Relaxed structures from a DFT study of C substituting for Si at the (113) twin boundary in C54 TiSi2

They can include metastable forms and reference structures, such as a clean host or a free molecule. Learned potentials proposed many of the starting structures, and made any amorphous part.

A periodic cell (CSi95Ti48), relaxed in r2SCAN with the first 20 atoms held:
144
Lattice="9.5151 0 0 3.6002 7.5218 0 0 0 28.5201" pbc="T T T"
Si 4.846 6.03 0.62
Si 9.604 6.03 0.62
Si 2.332 2.714 0.798
Si 7.089 2.714 0.798
Si 7.17 7.119 0.988
Si 11.927 7.119 0.988
Ti 4.736 3.611 1.325
Ti 9.494 3.611 1.325
Ti 1.089 0.76 1.959
Ti 5.847 0.76 1.959
Si 5.851 3.106 26.731
Si 10.609 3.106 26.731
Si 4.641 5.986 26.879
Si 9.398 5.986 26.879
Ti 3.598 1.864 27.319
Ti 8.355 1.864 27.319
Si 1.187 0.91 28.019
Si 5.945 0.91 28.019
Ti 2.397 4.916 28.019
Ti 7.155 4.916 28.019
Si 2.35 4.869 2.136
Si 7.106 4.869 2.138
Si 3.522 1.903 2.773
Si 8.28 1.903 2.77
Si 4.796 5.927 3.021
Si 9.551 5.928 3.02
Si 5.925 3.081 3.522
Si 10.684 3.083 3.517
Ti 7.142 7.059 3.678
Ti 11.9 7.061 3.673
Ti 3.527 4.173 4.318
Ti 8.286 4.174 4.32
Si 1.129 0.73 4.502
Si 5.888 0.727 4.505
Si 5.925 5.331 5.142
Si 10.684 5.341 5.139
Si 3.58 1.826 5.287
Si 8.335 1.822 5.282
Si 8.352 6.446 5.861
Si 3.591 6.451 5.855
Ti 5.942 2.964 6.074
Ti 10.694 2.975 6.061
Ti 2.343 0.075 6.651
Ti 7.103 0.083 6.663
Si 3.546 4.139 6.861
Si 8.285 4.132 6.871
Si 9.46 1.235 7.443
Si 4.703 1.228 7.46
Si 5.984 5.231 7.644
Si 10.74 5.249 7.634
Si 7.155 2.334 8.238
Si 2.407 2.351 8.189
Ti 3.582 6.407 8.402
Ti 8.33 6.393 8.408
Ti 4.744 3.491 9.026
Ti 9.52 3.483 9.002
Si 2.335 0.041 9.187
Si 7.105 0.016 9.233
Si 7.093 4.621 9.841
Si 2.362 4.687 9.816
Si 4.824 1.122 9.988
Si 9.496 1.135 9.976
Si 9.568 5.742 10.512
Si 4.799 5.764 10.545
Ti 2.377 2.354 10.712
Ti 7.158 2.265 10.83
Ti 7.178 6.84 11.313
Ti 11.913 6.916 11.432
Si 9.49 3.427 11.567
Si 4.707 3.538 11.605
Si 1.317 0.499 11.919
Si 5.975 0.465 12.238
Si 7.272 4.421 12.491
Si 2.436 4.552 12.459
Si 3.729 1.55 12.611
Ti 9.515 5.618 12.985
Si 8.437 1.838 13.09
Ti 4.613 5.846 13.121
C 0.304 0.455 13.533
Ti 1.276 2.605 13.724
Ti 5.864 2.684 13.74
Si 7.2 6.646 13.729
Si 3.453 1.474 14.872
Si 5.996 4.866 14.986
Si 10.822 4.854 14.961
Si 9.521 7.118 15.041
Si 1.166 0.47 15.281
Si 7.403 1.363 15.282
Ti 8.359 3.811 15.435
Ti 3.595 3.891 15.589
Ti 11.988 6.706 16.222
Ti 7.18 6.757 16.198
Si 10.717 2.691 16.355
Si 5.862 2.786 16.379
Si 9.558 5.508 17.014
Si 4.81 5.611 16.993
Si 3.547 1.584 17.25
Si 8.431 1.534 17.322
Si 7.188 4.412 17.71
Ti 5.969 0.422 17.838
Si 2.393 4.445 17.762
Ti 1.193 0.438 17.907
Ti 4.795 3.343 18.559
Ti 9.567 3.341 18.567
Si 7.216 6.776 18.733
Si 11.96 6.766 18.756
Si 7.162 2.18 19.336
Si 2.419 2.175 19.375
Si 4.766 5.697 19.513
Si 9.511 5.707 19.511
Si 4.758 1.066 20.061
Si 9.497 1.074 20.096
Ti 2.404 4.548 20.304
Ti 7.168 4.548 20.276
Ti 6 7.453 20.881
Ti 10.752 7.453 20.884
Si 4.815 3.388 21.098
Si 9.569 3.39 21.107
Si 3.643 6.303 21.679
Si 8.398 6.298 21.679
Si 2.364 2.291 21.872
Si 7.12 2.298 21.861
Si 5.947 5.197 22.422
Si 10.701 5.198 22.432
Ti 4.772 1.139 22.628
Ti 9.527 1.141 22.639
Ti 3.593 4.055 23.247
Ti 8.348 4.056 23.25
Si 6.023 7.505 23.429
Si 10.78 7.51 23.431
Si 5.998 2.889 24.053
Si 10.753 2.891 24.06
Si 3.567 6.426 24.196
Si 8.325 6.427 24.198
Si 3.547 1.793 24.772
Si 8.302 1.795 24.775
Ti 5.995 5.244 24.967
Ti 10.752 5.244 24.969
Ti 1.196 0.693 25.58
Ti 5.953 0.693 25.581
Si 3.616 4.056 25.822
Si 8.372 4.057 25.824
Si 7.151 7.053 26.365
Si 11.909 7.053 26.364

A periodic cell (CSi95Ti48), relaxed in r2SCAN with the first 20 atoms held:
144
Lattice="9.5151 0 0 3.6002 7.5218 0 0 0 28.5201" pbc="T T T"
Si 4.846 6.03 0.62
Si 9.604 6.03 0.62
Si 2.332 2.714 0.798
Si 7.089 2.714 0.798
Si 7.17 7.119 0.988
Si 11.927 7.119 0.988
Ti 4.736 3.611 1.325
Ti 9.494 3.611 1.325
Ti 1.089 0.76 1.959
Ti 5.847 0.76 1.959
Si 5.851 3.106 26.731
Si 10.609 3.106 26.731
Si 4.641 5.986 26.879
Si 9.398 5.986 26.879
Ti 3.598 1.864 27.319
Ti 8.355 1.864 27.319
Si 1.187 0.91 28.019
Si 5.945 0.91 28.019
Ti 2.397 4.916 28.019
Ti 7.155 4.916 28.019
Si 2.346 4.87 2.134
Si 7.103 4.869 2.134
Si 3.521 1.902 2.768
Si 8.278 1.903 2.769
Si 4.788 5.929 3.018
Si 9.547 5.928 3.018
Si 5.923 3.082 3.515
Si 10.679 3.082 3.515
Ti 7.135 7.061 3.67
Ti 11.892 7.061 3.671
Ti 3.523 4.172 4.313
Ti 8.281 4.174 4.312
Si 1.121 0.73 4.499
Si 5.879 0.729 4.5
Si 5.922 5.336 5.132
Si 10.677 5.335 5.133
Si 3.568 1.824 5.278
Si 8.325 1.826 5.281
Si 3.586 6.449 5.848
Si 8.341 6.449 5.852
Ti 5.924 2.971 6.058
Ti 10.683 2.97 6.06
Ti 2.336 0.078 6.645
Ti 7.094 0.074 6.647
Si 3.519 4.135 6.855
Si 8.283 4.134 6.855
Si 4.693 1.228 7.442
Si 9.45 1.23 7.447
Si 5.963 5.246 7.624
Si 10.718 5.238 7.63
Si 2.386 2.34 8.206
Si 7.145 2.345 8.193
Ti 3.556 6.396 8.391
Ti 8.316 6.397 8.4
Ti 4.743 3.488 8.99
Ti 9.491 3.487 9.004
Si 2.318 0.033 9.195
Si 7.065 0.041 9.193
Si 2.329 4.628 9.807
Si 7.09 4.654 9.811
Si 4.763 1.132 9.968
Si 9.548 1.12 9.976
Si 4.781 5.749 10.503
Si 9.534 5.779 10.544
Ti 7.104 2.302 10.732
Ti 2.379 2.272 10.768
Ti 11.889 6.868 11.319
Ti 7.141 6.922 11.362
Si 4.709 3.436 11.551
Si 9.483 3.514 11.563
Si 5.868 0.566 12.14
Si 1.23 0.516 12.197
Si 2.43 4.437 12.36
Si 7.212 4.523 12.383
Si 8.481 1.589 12.654
Ti 4.678 5.626 13.026
Si 3.599 1.87 13.072
Ti 9.456 5.75 13.092
Ti 6.04 2.702 13.739
Ti 10.626 2.729 13.75
Si 6.997 6.822 13.806
Si 11.894 6.788 13.75
C 3.69 5.874 14.789
Si 8.169 1.488 14.915
Si 6.07 4.884 14.984
Si 10.706 4.849 15.06
Si 5.845 0.44 15.2
Si 2.341 1.062 15.262
Ti 3.601 3.816 15.412
Ti 8.364 3.877 15.632
Ti 11.975 6.718 16.239
Ti 7.33 6.686 16.266
Si 5.994 2.643 16.354
Si 10.618 2.713 16.397
Si 4.843 5.628 16.939
Si 9.601 5.584 17.064
Si 3.661 1.567 17.199
Si 8.355 1.559 17.296
Si 2.444 4.409 17.73
Si 7.17 4.432 17.79
Ti 1.24 0.434 17.918
Ti 5.989 0.436 17.919
Ti 4.829 3.346 18.548
Ti 9.582 3.344 18.581
Si 7.226 6.782 18.771
Si 12.002 6.754 18.782
Si 2.465 2.164 19.329
Si 7.184 2.174 19.388
Si 4.792 5.694 19.513
Si 9.554 5.688 19.549
Si 4.772 1.075 20.101
Si 9.531 1.071 20.091
Ti 2.44 4.531 20.295
Ti 7.188 4.546 20.322
Ti 6.015 7.453 20.896
Ti 10.775 7.453 20.903
Si 4.831 3.391 21.104
Si 9.594 3.385 21.116
Si 3.664 6.296 21.683
Si 8.415 6.308 21.691
Si 2.384 2.295 21.867
Si 7.145 2.289 21.887
Si 5.963 5.192 22.441
Si 10.726 5.195 22.433
Ti 4.786 1.141 22.648
Ti 9.546 1.135 22.648
Ti 3.607 4.053 23.256
Ti 8.366 4.055 23.256
Si 6.036 7.507 23.441
Si 10.793 7.503 23.443
Si 6.008 2.893 24.066
Si 10.769 2.891 24.057
Si 3.577 6.422 24.203
Si 8.336 6.424 24.205
Si 3.555 1.793 24.779
Si 8.314 1.792 24.778
Ti 6.003 5.244 24.977
Ti 10.761 5.241 24.974
Ti 1.204 0.692 25.583
Ti 5.961 0.693 25.585
Si 3.619 4.055 25.828
Si 8.377 4.055 25.827
Si 7.157 7.056 26.369
Si 11.913 7.053 26.372

A periodic cell (CSi95Ti48), relaxed in r2SCAN with the first 20 atoms held:
144
Lattice="9.5151 0 0 3.6002 7.5218 0 0 0 28.5201" pbc="T T T"
Si 4.846 6.03 0.62
Si 9.604 6.03 0.62
Si 2.332 2.714 0.798
Si 7.089 2.714 0.798
Si 7.17 7.119 0.988
Si 11.927 7.119 0.988
Ti 4.736 3.611 1.325
Ti 9.494 3.611 1.325
Ti 1.089 0.76 1.959
Ti 5.847 0.76 1.959
Si 5.851 3.106 26.731
Si 10.609 3.106 26.731
Si 4.641 5.986 26.879
Si 9.398 5.986 26.879
Ti 3.598 1.864 27.319
Ti 8.355 1.864 27.319
Si 1.187 0.91 28.019
Si 5.945 0.91 28.019
Ti 2.397 4.916 28.019
Ti 7.155 4.916 28.019
Si 2.348 4.867 2.133
Si 7.107 4.868 2.132
Si 3.523 1.895 2.762
Si 8.281 1.895 2.762
Si 4.791 5.923 3.014
Si 9.551 5.923 3.014
Si 5.928 3.074 3.507
Si 10.686 3.073 3.509
Ti 7.14 7.054 3.668
Ti 11.898 7.053 3.669
Ti 3.533 4.161 4.306
Ti 8.289 4.161 4.304
Si 1.128 0.718 4.494
Si 5.886 0.719 4.492
Si 5.93 5.321 5.124
Si 10.687 5.319 5.125
Si 3.575 1.814 5.269
Si 8.334 1.814 5.268
Si 3.599 6.428 5.842
Si 8.357 6.43 5.837
Ti 5.938 2.955 6.044
Ti 10.697 2.954 6.05
Ti 2.352 0.055 6.63
Ti 7.11 0.053 6.624
Si 8.298 4.12 6.845
Si 3.538 4.115 6.853
Si 4.708 1.204 7.417
Si 9.466 1.201 7.421
Si 5.978 5.215 7.614
Si 10.744 5.216 7.617
Si 2.402 2.317 8.183
Si 7.162 2.318 8.165
Ti 3.577 6.37 8.387
Ti 8.335 6.375 8.381
Ti 4.759 3.459 9.002
Ti 9.516 3.46 8.992
Si 2.33 0.005 9.172
Si 7.09 0.008 9.166
Si 2.354 4.621 9.811
Si 7.111 4.621 9.79
Si 4.793 1.09 9.928
Si 9.557 1.095 9.934
Si 4.811 5.726 10.524
Si 9.571 5.722 10.498
Ti 2.376 2.267 10.724
Ti 7.13 2.271 10.688
Ti 7.156 6.831 11.292
Ti 11.937 6.836 11.291
Si 4.761 3.47 11.587
Si 9.499 3.45 11.558
Si 1.204 0.477 12.118
Si 5.991 0.471 12.066
Si 7.23 4.411 12.379
Si 2.514 4.453 12.443
Si 3.758 1.519 12.628
Si 8.453 1.534 12.607
Ti 4.769 5.662 13.087
Ti 9.507 5.663 13.087
Ti 10.729 2.638 13.74
Si 7.07 6.704 13.722
Si 11.925 6.709 13.717
Ti 5.983 2.569 13.774
C 8.511 6.155 14.821
Si 3.529 1.52 14.887
Si 8.34 1.576 14.87
Si 5.947 4.763 15.12
Si 10.921 4.814 15.053
Si 1.193 0.436 15.179
Si 6.012 0.165 15.328
Ti 8.409 4.065 15.546
Ti 3.654 3.869 15.665
Ti 7.151 6.776 16.244
Ti 12.117 6.809 16.169
Si 6.013 2.612 16.414
Si 10.729 2.725 16.391
Si 4.81 5.612 17.087
Si 3.556 1.615 17.291
Si 8.32 1.593 17.282
Si 2.349 4.524 17.743
Si 7.246 4.483 17.762
Ti 1.22 0.481 17.921
Ti 5.995 0.421 17.953
Ti 9.571 3.347 18.587
Ti 4.824 3.366 18.573
Si 11.939 6.792 18.726
Si 7.288 6.772 18.773
Si 2.425 2.205 19.394
Si 7.181 2.192 19.388
Si 9.528 5.728 19.509
Si 4.776 5.709 19.552
Si 4.76 1.097 20.111
Si 9.524 1.075 20.104
Ti 2.409 4.57 20.305
Ti 7.17 4.555 20.322
Ti 6.014 7.465 20.895
Ti 10.768 7.47 20.91
Si 4.816 3.404 21.115
Si 9.565 3.411 21.115
Si 3.645 6.314 21.691
Si 8.43 6.314 21.673
Si 2.377 2.301 21.887
Si 7.13 2.302 21.89
Si 5.956 5.209 22.445
Si 10.715 5.2 22.445
Ti 4.781 1.148 22.662
Ti 9.536 1.151 22.652
Ti 3.599 4.063 23.264
Ti 8.358 4.064 23.266
Si 6.033 7.514 23.442
Si 10.787 7.512 23.449
Si 5.998 2.902 24.07
Si 10.757 2.899 24.068
Si 3.576 6.43 24.208
Si 8.329 6.434 24.204
Si 3.551 1.798 24.784
Si 8.309 1.797 24.783
Ti 6 5.249 24.977
Ti 10.759 5.247 24.98
Ti 1.2 0.696 25.587
Ti 5.957 0.696 25.587
Si 3.616 4.058 25.832
Si 8.373 4.058 25.831
Si 7.157 7.055 26.372
Si 11.913 7.057 26.373

A periodic cell (CSi95Ti48), relaxed in r2SCAN with the first 20 atoms held:
144
Lattice="9.5151 0 0 3.6002 7.5218 0 0 0 28.5201" pbc="T T T"
Si 4.846 6.03 0.62
Si 9.604 6.03 0.62
Si 2.332 2.714 0.798
Si 7.089 2.714 0.798
Si 7.17 7.119 0.988
Si 11.927 7.119 0.988
Ti 4.736 3.611 1.325
Ti 9.494 3.611 1.325
Ti 1.089 0.76 1.959
Ti 5.847 0.76 1.959
Si 5.851 3.106 26.731
Si 10.609 3.106 26.731
Si 4.641 5.986 26.879
Si 9.398 5.986 26.879
Ti 3.598 1.864 27.319
Ti 8.355 1.864 27.319
Si 1.187 0.91 28.019
Si 5.945 0.91 28.019
Ti 2.397 4.916 28.019
Ti 7.155 4.916 28.019
Si 2.339 4.87 2.135
Si 7.093 4.871 2.136
Si 3.515 1.908 2.772
Si 8.273 1.908 2.77
Si 4.776 5.931 3.02
Si 9.53 5.934 3.018
Si 5.907 3.088 3.523
Si 10.667 3.087 3.52
Ti 7.117 7.067 3.673
Ti 11.877 7.068 3.675
Ti 3.505 4.183 4.321
Ti 8.263 4.185 4.321
Si 1.1 0.736 4.505
Si 5.855 0.739 4.501
Si 5.894 5.349 5.142
Si 10.657 5.349 5.132
Si 3.537 1.833 5.285
Si 8.3 1.836 5.284
Si 3.555 6.465 5.867
Si 8.311 6.466 5.861
Ti 5.893 2.983 6.069
Ti 10.648 2.985 6.063
Ti 2.301 0.091 6.666
Ti 7.058 0.102 6.655
Si 3.484 4.149 6.86
Si 8.239 4.15 6.862
Si 4.657 1.245 7.457
Si 9.404 1.254 7.462
Si 5.928 5.256 7.64
Si 10.658 5.273 7.614
Si 2.346 2.344 8.202
Si 7.1 2.368 8.226
Ti 3.521 6.417 8.418
Ti 8.271 6.413 8.412
Ti 4.693 3.511 9
Ti 9.45 3.525 9.008
Si 2.249 0.05 9.232
Si 7.025 0.063 9.202
Si 2.299 4.635 9.716
Si 7.016 4.679 9.834
Si 4.698 1.15 9.98
Si 9.479 1.168 9.987
Si 4.699 5.757 10.602
Si 9.473 5.805 10.555
Ti 2.286 2.3 10.752
Ti 7.07 2.317 10.797
Ti 7.066 6.923 11.382
Ti 11.823 6.985 11.37
Si 4.682 3.421 11.522
Si 9.395 3.514 11.585
Si 5.84 0.554 12.139
Si 1.054 0.561 12.227
Si 11.715 4.601 12.165
Si 7.124 4.535 12.393
Si 3.537 1.73 12.93
Si 8.343 1.863 13.024
Ti 9.347 5.732 13.087
Ti 4.472 5.614 13.171
Ti 5.874 2.772 13.727
Ti 10.775 2.814 13.716
C 3.046 4.057 13.747
Si 11.699 6.89 13.805
Si 6.775 6.993 13.86
Si 6.16 4.892 14.983
Si 10.846 4.899 15.048
Si 4.832 1.013 15.144
Si 1.211 0.386 15.154
Si 7.331 1.187 15.241
Ti 8.427 3.69 15.534
Ti 3.698 3.733 15.615
Ti 12.167 6.68 16.246
Si 1.353 2.584 16.325
Ti 7.304 6.668 16.291
Si 6.057 2.817 16.463
Si 4.936 5.558 16.998
Si 9.632 5.573 16.993
Si 8.492 1.528 17.249
Si 3.563 1.572 17.186
Si 2.468 4.415 17.768
Si 7.311 4.45 17.776
Ti 1.299 0.393 17.911
Ti 6.034 0.433 17.858
Ti 9.66 3.318 18.533
Ti 4.863 3.322 18.584
Si 12.035 6.745 18.76
Si 7.292 6.78 18.786
Si 7.261 2.151 19.336
Si 2.501 2.144 19.376
Si 4.84 5.671 19.524
Si 9.607 5.663 19.52
Si 4.826 1.066 20.081
Si 9.579 1.052 20.088
Ti 2.478 4.524 20.314
Ti 7.237 4.519 20.311
Ti 6.061 7.437 20.9
Ti 10.82 7.437 20.886
Si 4.871 3.379 21.119
Si 9.634 3.368 21.097
Si 3.701 6.288 21.683
Si 8.459 6.291 21.68
Si 2.416 2.277 21.879
Si 7.176 2.275 21.867
Si 5.999 5.183 22.438
Si 10.756 5.18 22.434
Ti 4.817 1.124 22.643
Ti 9.573 1.126 22.643
Ti 8.395 4.042 23.248
Ti 3.636 4.045 23.256
Si 6.06 7.497 23.443
Si 10.817 7.494 23.436
Si 6.037 2.884 24.058
Si 10.791 2.883 24.061
Si 3.598 6.415 24.203
Si 8.354 6.412 24.2
Si 3.576 1.787 24.775
Si 8.333 1.785 24.774
Ti 6.015 5.236 24.978
Ti 10.771 5.237 24.975
Ti 1.22 0.688 25.582
Ti 5.979 0.687 25.58
Si 3.627 4.051 25.827
Si 8.385 4.051 25.823
Si 7.166 7.053 26.366
Si 11.924 7.053 26.365

A slab (CSi95Ti48), relaxed in r2SCAN with the first 20 atoms held:
144
Lattice="9.5151 0 0 3.6002 7.5218 0 0 0 40.75" pbc="T T F"
Si 5.832 3.123 18.405
Si 10.589 3.123 18.405
Si 4.633 6.003 18.535
Si 9.391 6.003 18.535
Ti 3.577 1.875 18.972
Ti 8.335 1.875 18.972
Si 1.158 0.936 19.682
Si 5.915 0.936 19.682
Ti 2.395 4.929 19.682
Ti 7.152 4.929 19.682
Si 4.847 6.037 20.796
Si 9.605 6.037 20.796
Si 2.337 2.722 20.983
Si 7.095 2.722 20.983
Si 7.171 7.128 21.169
Si 11.928 7.128 21.169
Ti 4.743 3.61 21.492
Ti 9.501 3.61 21.492
Ti 1.103 0.764 22.145
Ti 5.861 0.764 22.145
Si 3.622 1.437 6.501
Si 8.38 1.437 6.501
Si 5.986 4.774 6.723
Si 10.744 4.773 6.724
Si 1.207 0.367 7.071
Si 5.964 0.368 7.071
Ti 3.626 3.852 7.304
Ti 8.383 3.852 7.304
Si 5.994 2.652 7.944
Si 10.751 2.651 7.944
Ti 7.216 6.765 7.854
Ti 11.974 6.765 7.854
Si 4.798 5.711 8.593
Si 9.555 5.711 8.593
Si 3.582 1.589 8.893
Si 8.34 1.589 8.893
Si 2.404 4.487 9.41
Si 7.162 4.487 9.411
Ti 1.212 0.486 9.661
Ti 5.97 0.486 9.662
Ti 4.811 3.352 10.214
Ti 9.569 3.352 10.214
Si 7.216 6.82 10.404
Si 11.974 6.82 10.404
Si 2.438 2.229 11.026
Si 7.195 2.229 11.027
Si 4.76 5.723 11.156
Si 9.518 5.723 11.156
Si 4.736 1.112 11.779
Si 9.494 1.112 11.779
Ti 2.406 4.583 11.959
Ti 7.164 4.583 11.96
Ti 5.988 7.487 12.543
Ti 10.745 7.487 12.543
Si 4.803 3.428 12.766
Si 9.56 3.428 12.766
Si 3.64 6.334 13.337
Si 8.398 6.334 13.338
Si 2.361 2.324 13.533
Si 7.119 2.324 13.533
Si 5.945 5.223 14.09
Si 10.703 5.223 14.09
Ti 4.767 1.169 14.316
Ti 9.525 1.169 14.316
Ti 3.588 4.081 14.92
Ti 8.346 4.081 14.92
Si 2.417 0.014 15.095
Si 7.175 0.014 15.095
Si 5.989 2.917 15.717
Si 10.747 2.917 15.717
Si 3.559 6.45 15.858
Si 8.316 6.45 15.858
Si 3.535 1.816 16.439
Si 8.292 1.816 16.439
Ti 5.987 5.264 16.627
Ti 10.744 5.264 16.627
Ti 1.187 0.714 17.243
Ti 5.945 0.714 17.243
Si 3.604 4.074 17.487
Si 8.362 4.074 17.487
Si 7.144 7.067 18.028
Si 11.901 7.067 18.028
Si 2.358 4.872 22.315
Si 7.114 4.873 22.312
Si 3.53 1.904 22.946
Si 8.289 1.902 22.946
Si 4.794 5.93 23.192
Si 9.556 5.928 23.194
Si 5.936 3.077 23.689
Si 10.695 3.078 23.694
Ti 7.147 7.06 23.847
Ti 11.904 7.06 23.85
Ti 3.538 4.167 24.488
Ti 8.294 4.166 24.483
Si 1.133 0.724 24.679
Si 5.892 0.724 24.677
Si 5.931 5.319 25.291
Si 10.689 5.319 25.303
Si 3.58 1.82 25.456
Si 8.348 1.819 25.457
Si 3.608 6.434 26.023
Si 8.359 6.433 26.018
Ti 5.943 2.955 26.237
Ti 10.704 2.956 26.251
Ti 2.352 0.067 26.822
Ti 7.111 0.07 26.816
Si 3.522 4.114 27.034
Si 8.303 4.114 27.016
Si 4.703 1.205 27.599
Si 9.466 1.217 27.631
Si 5.965 5.223 27.763
Si 10.757 5.226 27.787
Si 2.41 2.307 28.444
Si 7.179 2.312 28.394
Ti 3.585 6.375 28.571
Ti 8.353 6.366 28.556
Ti 4.765 3.447 29.141
Ti 9.53 3.483 29.143
Si 5.954 7.501 29.343
Si 7.091 0.015 29.359
Si 7.114 4.562 29.887
Si 2.357 4.532 29.987
Si 4.83 1.062 30.103
Si 9.563 1.137 30.178
Si 4.799 5.695 30.636
Si 9.6 5.739 30.681
Ti 7.166 2.177 31.011
Ti 2.443 2.005 31.203
Ti 11.956 6.812 31.401
Ti 7.124 6.785 31.507
Si 4.912 3.477 31.621
Si 9.69 3.368 31.717
C 1.826 0.174 32.322
Si 7.529 4.371 32.256
Si 5.094 0.961 32.535
Si 2.232 4.527 32.498
Ti 9.734 1.105 32.985
Ti 4.816 5.833 33.108
Ti 9.507 5.934 33.211
Si 7.256 0.694 33.359
Si 3.647 2.926 33.577
Ti 6.172 2.975 33.792
Si 11.996 6.318 34.127
Si 7.125 5.457 34.222

A slab (CSi95Ti48), relaxed in r2SCAN with the first 20 atoms held:
144
Lattice="9.5151 0 0 3.6002 7.5218 0 0 0 40.75" pbc="T T F"
Si 5.832 3.123 18.405
Si 10.589 3.123 18.405
Si 4.633 6.003 18.535
Si 9.391 6.003 18.535
Ti 3.577 1.875 18.972
Ti 8.335 1.875 18.972
Si 1.158 0.936 19.682
Si 5.915 0.936 19.682
Ti 2.395 4.929 19.682
Ti 7.152 4.929 19.682
Si 4.847 6.037 20.796
Si 9.605 6.037 20.796
Si 2.337 2.722 20.983
Si 7.095 2.722 20.983
Si 7.171 7.128 21.169
Si 11.928 7.128 21.169
Ti 4.743 3.61 21.492
Ti 9.501 3.61 21.492
Ti 1.103 0.764 22.145
Ti 5.861 0.764 22.145
Si 8.837 1.427 6.498
Si 5.893 4.791 6.676
Si 10.721 4.777 6.654
Si 9.618 7.148 6.939
Si 1.313 0.165 7.025
Ti 8.348 3.891 7.249
Ti 3.58 3.888 7.343
C 4.916 1.058 7.565
Si 10.748 2.61 7.917
Ti 11.969 6.743 7.864
Ti 7.23 6.76 7.874
Si 5.971 2.633 7.995
Si 4.776 5.676 8.639
Si 3.479 1.677 8.727
Si 9.598 5.539 8.732
Si 8.222 1.624 8.821
Si 7.162 4.49 9.432
Si 2.384 4.516 9.453
Ti 1.223 0.484 9.638
Ti 5.96 0.455 9.581
Ti 9.571 3.325 10.201
Ti 4.779 3.377 10.213
Si 7.225 6.819 10.407
Si 11.976 6.831 10.405
Si 2.459 2.22 11.047
Si 7.183 2.21 11.026
Si 4.772 5.73 11.18
Si 9.522 5.702 11.212
Si 4.739 1.115 11.74
Si 9.5 1.114 11.773
Ti 2.423 4.585 11.992
Ti 7.168 4.582 11.968
Ti 5.999 7.489 12.545
Ti 10.753 7.488 12.545
Si 4.809 3.424 12.765
Si 9.571 3.42 12.768
Si 3.645 6.344 13.345
Si 8.392 6.336 13.347
Si 2.359 2.324 13.539
Si 7.119 2.322 13.534
Si 5.946 5.224 14.093
Si 10.704 5.225 14.1
Ti 4.77 1.168 14.304
Ti 9.527 1.17 14.314
Ti 3.587 4.084 14.917
Ti 8.346 4.082 14.918
Si 2.419 0.013 15.096
Si 7.175 0.016 15.098
Si 5.989 2.914 15.719
Si 10.749 2.916 15.725
Si 3.563 6.451 15.862
Si 8.319 6.45 15.862
Si 3.539 1.813 16.436
Si 8.294 1.815 16.439
Ti 5.989 5.263 16.628
Ti 10.746 5.264 16.631
Ti 1.19 0.714 17.244
Ti 5.948 0.714 17.245
Si 3.605 4.073 17.487
Si 8.362 4.074 17.487
Si 7.144 7.067 18.028
Si 11.903 7.068 18.028
Si 2.359 4.873 22.313
Si 7.117 4.874 22.313
Si 3.53 1.902 22.947
Si 8.288 1.903 22.947
Si 4.797 5.929 23.193
Si 9.554 5.929 23.193
Si 5.938 3.077 23.69
Si 10.696 3.076 23.69
Ti 7.149 7.059 23.85
Ti 11.906 7.059 23.849
Ti 3.537 4.167 24.487
Ti 8.294 4.167 24.487
Si 1.135 0.722 24.681
Si 5.892 0.722 24.681
Si 5.935 5.322 25.295
Si 10.693 5.322 25.294
Si 3.59 1.814 25.456
Si 8.347 1.814 25.456
Si 3.602 6.434 26.025
Si 8.359 6.434 26.025
Ti 5.944 2.955 26.238
Ti 10.702 2.955 26.238
Ti 2.353 0.064 26.827
Ti 7.111 0.064 26.827
Si 3.537 4.113 27.023
Si 8.294 4.113 27.023
Si 4.708 1.211 27.62
Si 9.466 1.211 27.62
Si 5.956 5.232 27.771
Si 10.713 5.232 27.771
Si 2.408 2.306 28.387
Si 7.166 2.306 28.387
Ti 3.584 6.38 28.566
Ti 8.341 6.38 28.567
Ti 4.76 3.462 29.155
Ti 9.518 3.463 29.155
Si 5.946 7.505 29.391
Si 10.703 7.505 29.391
Si 2.343 4.604 29.872
Si 7.1 4.603 29.873
Si 4.792 1.081 30.144
Si 9.55 1.081 30.144
Si 4.756 5.742 30.722
Si 9.514 5.742 30.722
Ti 2.424 2.243 30.959
Ti 7.182 2.243 30.958
Ti 7.083 6.909 31.614
Ti 11.841 6.908 31.613
Si 4.834 3.434 31.695
Si 9.592 3.434 31.695
Si 2.539 4.46 32.239
Si 7.297 4.46 32.239
Si 1.027 0.502 32.331
Si 5.785 0.502 32.33
Si 3.873 1.883 33.248
Si 8.631 1.882 33.247
Ti 4.718 5.644 33.245
Ti 9.476 5.644 33.245
Ti 1.469 2.779 33.713
Ti 6.227 2.78 33.713
Si 7.045 5.505 34.252
Si 11.804 5.502 34.254
